Relaxed crystal structures

Ta4NiGa (P4/nbm), relaxed in r2SCAN:
{"group": "P4/nbm", "origin": 1, "cell": {"a": 6.216, "c": 5.017}, "sites": [["Ni", "2a", 0, 0, 0], ["Ga", "2b", 0, 0, 0.5], ["Ta", "8m", 0.1572, 0.6572, 0.2381]]}
